Relaxed structures: Im-3m Ta(110) on P6/mmm YSi2(10-11)

14 cells of Ta(110) on 5 of YSi2(10-11), with [1-11] along [11-2-3]; the film is strained by +1.3% and −0.8% in the plane and −0.2% along its normal. The learned potential PET-MAD placed the film on the substrate, for up to three pairs of terminations. DFT then relaxed up to 6 Å on each side of the interface, with the rest of the substrate held and the rest of the film rigid, and the same atoms of each slab alone.

The interface (Si50Ta70Y25), relaxed in r2SCAN+rVV10:
145
Lattice="-2.0333 5.311 0 -18.3001 -5.311 0 0 0 36" pbc="T T F"
Si -16.267 -1.769 6.561
Si -12.2 -1.769 6.561
Si -8.133 -1.769 6.561
Si -6.1 3.542 6.561
Si -2.033 3.542 6.561
Y -18.306 -3.919 7.272
Y -14.24 -3.919 7.272
Y -12.206 1.392 7.272
Y -8.14 1.392 7.272
Y -4.073 1.392 7.272
Si -18.298 -0.86 7.38
Si -14.232 -0.86 7.38
Si -10.165 -0.86 7.38
Si -6.098 -0.86 7.38
Si -4.065 4.451 7.38
Si -18.299 0.495 9.335
Si -14.233 0.495 9.335
Si -10.166 0.495 9.335
Si -6.099 0.495 9.335
Si -2.033 0.495 9.335
Y -16.264 -1.721 9.747
Y -12.197 -1.721 9.747
Y -8.131 -1.721 9.747
Y -6.097 3.59 9.747
Y -2.031 3.59 9.747
Si -18.297 -3.994 10.184
Si -14.23 -3.994 10.184
Si -12.197 1.317 10.184
Si -8.13 1.317 10.184
Si -4.064 1.317 10.184
Si -18.3 -2.405 11.921
Si -14.233 -2.405 11.921
Si -10.167 -2.405 11.921
Si -8.133 2.906 11.921
Si -4.067 2.906 11.921
Y -16.267 -4.671 12.36
Y -14.233 0.64 12.36
Y -10.167 0.64 12.36
Y -6.1 0.64 12.36
Y -2.033 0.64 12.36
Si -16.267 -1.626 12.799
Si -12.2 -1.626 12.799
Si -8.133 -1.626 12.799
Si -6.1 3.685 12.799
Si -2.033 3.685 12.799
Si -16.285 -0.082 14.584
Si -8.32 -0.097 14.622
Si -3.804 -0.049 14.615
Si -12.065 -0.123 14.676
Si -0.187 -0.029 14.675
Y -14.286 -2.41 14.87
Y -10.114 -2.436 14.908
Y -18.264 -2.316 14.921
Y -4.132 2.866 14.933
Y -8.11 2.861 14.953
Si -6.069 0.534 15.305
Si -14.161 0.756 15.539
Si -16.345 -4.549 15.616
Si -10.233 0.912 16.034
Si -1.939 1.196 16.061
Si -6.247 2.034 17.136
Y -12.365 -0.996 17.462
Y -7.929 -0.335 17.458
Y -4.118 -0.259 17.472
Y -16.05 -0.154 17.476
Y -2.11 4.49 17.451
Si -9.65 -2.669 18.059
Si -4.282 2.74 18.13
Si -16.615 -3.984 18.175
Si -8.197 2.879 18.206
Si -14.596 -2.623 18.329
Si -18.035 -2.077 18.415
Si -13.713 1.445 18.416
Si -1.799 1.328 18.473
Si -10.285 0.675 18.556
Ta -6.365 2.241 19.958
Ta -10.884 -1.476 20.194
Ta -14.171 -0.64 20.214
Ta -17.424 0.153 20.228
Ta -9.862 3.019 20.208
Ta -4.336 4.325 20.215
Ta -18.382 -4.425 20.287
Ta -5.607 -0.512 20.267
Ta -13.153 -3.289 20.371
Ta -16.323 -2.428 20.359
Ta -19.608 -1.838 20.394
Ta -8.616 0.44 20.422
Ta -11.986 1.139 20.364
Ta -3.448 1.577 20.352
Ta -16.89 -4.835 22.614
Ta -14.725 -2.923 22.638
Ta -17.924 -2.174 22.643
Ta -9.328 -1.845 22.59
Ta -12.541 -1.058 22.582
Ta -3.947 -0.701 22.571
Ta -15.736 -0.277 22.587
Ta -7.115 0.012 22.614
Ta -10.342 0.808 22.632
Ta -1.796 1.208 22.64
Ta -13.557 1.595 22.639
Ta -5.006 1.939 22.585
Ta -8.132 2.691 22.559
Ta -2.832 3.866 22.633
Ta -18.487 -4.484 24.922
Ta -13.114 -3.346 24.922
Ta -16.309 -2.588 24.922
Ta -7.74 -2.208 24.922
Ta -19.504 -1.829 24.922
Ta -10.935 -1.45 24.922
Ta -14.13 -0.691 24.922
Ta -5.561 -0.312 24.922
Ta -17.326 0.068 24.922
Ta -8.756 0.447 24.922
Ta -11.952 1.206 24.922
Ta -3.383 1.585 24.922
Ta -6.578 2.344 24.922
Ta -4.399 4.241 24.922
Ta -16.89 -4.86 27.281
Ta -14.711 -2.963 27.281
Ta -17.906 -2.205 27.281
Ta -9.337 -1.825 27.281
Ta -12.533 -1.067 27.281
Ta -3.963 -0.687 27.281
Ta -15.728 -0.308 27.281
Ta -7.159 0.072 27.281
Ta -10.354 0.83 27.281
Ta -1.785 1.21 27.281
Ta -13.549 1.589 27.281
Ta -4.98 1.968 27.281
Ta -8.175 2.727 27.281
Ta -2.801 3.865 27.281
Ta -18.489 -4.48 29.483
Ta -13.115 -3.342 29.483
Ta -16.311 -2.583 29.483
Ta -7.742 -2.204 29.483
Ta -19.506 -1.824 29.483
Ta -10.937 -1.445 29.483
Ta -14.132 -0.686 29.483
Ta -5.563 -0.307 29.483
Ta -17.327 0.073 29.483
Ta -8.758 0.452 29.483
Ta -11.953 1.211 29.483
Ta -3.384 1.59 29.483
Ta -6.58 2.349 29.483
Ta -4.401 4.245 29.483

The strained slab of Im-3m Ta(110) alone (Ta70), relaxed in r2SCAN+rVV10:
70
Lattice="-2.0333 5.311 0 -18.3001 -5.311 0 0 0 22.4" pbc="T T F"
Ta -18.48 -4.491 6.667
Ta -13.106 -3.353 6.667
Ta -16.301 -2.594 6.667
Ta -7.732 -2.215 6.667
Ta -19.496 -1.835 6.667
Ta -10.927 -1.456 6.667
Ta -14.122 -0.697 6.667
Ta -5.554 -0.318 6.667
Ta -17.317 0.061 6.667
Ta -8.748 0.441 6.667
Ta -11.944 1.199 6.667
Ta -3.375 1.579 6.667
Ta -6.569 2.338 6.667
Ta -4.391 4.234 6.667
Ta -16.883 -4.871 8.879
Ta -14.704 -2.974 8.88
Ta -17.899 -2.215 8.88
Ta -9.33 -1.836 8.88
Ta -12.525 -1.077 8.88
Ta -3.956 -0.698 8.879
Ta -15.72 -0.318 8.88
Ta -7.151 0.061 8.88
Ta -10.347 0.82 8.88
Ta -1.778 1.199 8.88
Ta -13.542 1.579 8.879
Ta -4.973 1.958 8.88
Ta -8.168 2.716 8.879
Ta -2.794 3.854 8.88
Ta -18.48 -4.493 11.201
Ta -13.106 -3.355 11.201
Ta -16.301 -2.596 11.201
Ta -7.732 -2.217 11.201
Ta -19.497 -1.837 11.201
Ta -10.927 -1.458 11.201
Ta -14.123 -0.699 11.201
Ta -5.554 -0.32 11.201
Ta -17.318 0.06 11.201
Ta -8.749 0.439 11.201
Ta -11.944 1.197 11.201
Ta -3.375 1.577 11.201
Ta -6.57 2.336 11.201
Ta -4.392 4.232 11.201
Ta -16.882 -4.868 13.56
Ta -14.704 -2.972 13.56
Ta -17.899 -2.213 13.56
Ta -9.33 -1.833 13.56
Ta -12.525 -1.075 13.56
Ta -3.956 -0.695 13.56
Ta -15.72 -0.316 13.56
Ta -7.151 0.063 13.56
Ta -10.346 0.822 13.56
Ta -1.777 1.201 13.56
Ta -13.542 1.581 13.56
Ta -4.973 1.96 13.56
Ta -8.168 2.719 13.56
Ta -2.794 3.857 13.56
Ta -18.482 -4.488 15.762
Ta -13.108 -3.35 15.762
Ta -16.303 -2.591 15.762
Ta -7.734 -2.212 15.762
Ta -19.498 -1.833 15.762
Ta -10.929 -1.453 15.762
Ta -14.125 -0.695 15.762
Ta -5.556 -0.315 15.762
Ta -17.32 0.064 15.762
Ta -8.751 0.444 15.762
Ta -11.946 1.202 15.762
Ta -3.377 1.582 15.762
Ta -6.572 2.34 15.762
Ta -4.394 4.237 15.762
